LiAl4InS4Se4 (P-42m)

This crystal was modelled from CuIn5S4Se4 (P-42m; itself a constructed crystal) by replacing Cu by Li, then replacing 80% of the In by Al in an ordered pattern.

How was it computed?
Structure relaxed by HSE06 in the program VASP. Also run on that structure: MS2 (GPAW). Relaxed separately: r2SCAN (VASP) and the machine-learned potential PET-OMAD-S.

Computing times, on virtual CPUs of a shared Intel Xeon server
Method | k-points | One run
HSE06 (VASP) | 3×3×1 | not given
r2SCAN (VASP) | 5×5×2 | not given
MS2 (GPAW) | 5×5×2 | 2.3 min on 4 CPUs
SCAN+rVV10 (VASP) | 5×5×2 | not given
PBEsol0 (VASP) | 3×3×1 | not given
PET-OMAD-S | n/a | under 1 s on 1 CPU
One run is the wall time to compute the 14-atom cell from scratch, at fixed geometry with those k-points, plus any analysis of its bands, orbitals and charges, which differs between methods. Semilocal runs correct the energies, forces and stresses of HSE06 (VASP) for a coarse k-mesh, and a single run's time leaves them out.

The formation energy's elemental references include the S8 molecule. The HSE06 k-mesh is coarse, which can put its gap about 0.1 eV off.

What does the calculation predict?
Property | Method and value
Band gap (eV) | HSE06 gives 2.96, r2SCAN gives 2.35, MS2 gives 2.37
Formation energy (eV/atom) | HSE06 gives −1.065, r2SCAN gives −1.117, PET-OMAD-S gives −0.919
Volume per atom (Å³) | HSE06 gives 23.55, r2SCAN gives 23.45, PET-OMAD-S gives 22.94
Bulk modulus (GPa) | PET-OMAD-S gives 34
Harmonic-mean electron mass (m_e) | r2SCAN gives 0.328

In HSE06 the gap is indirect; the conduction edge is mainly In s and Se p.

What is known of its stability?
At 0 K, PET-OMAD-S finds no imaginary vibration in a supercell of 56 atoms. Its HSE06 energy of mixing from LiIn5S4Se4 and LiAl5S4Se4 in the P-42m structure is −8 meV/atom.

Where are the atoms?
Tetragonal, P-42m (No. 111), with a = 5.325 Å, c = 11.624 Å
S 4n (0.255, 0.745, 0.1319)
Li 1a (0, 0, 0)
Se 4n (0.224, 0.224, 0.3691)
In 1b (1/2, 1/2, 1/2)
Al 4m (0, 1/2, 0.2365)

Li has 4 S at 2.46 Å; Al has 2 S at 2.24 and 2 Se at 2.44 Å; In has 4 Se at 2.58 Å.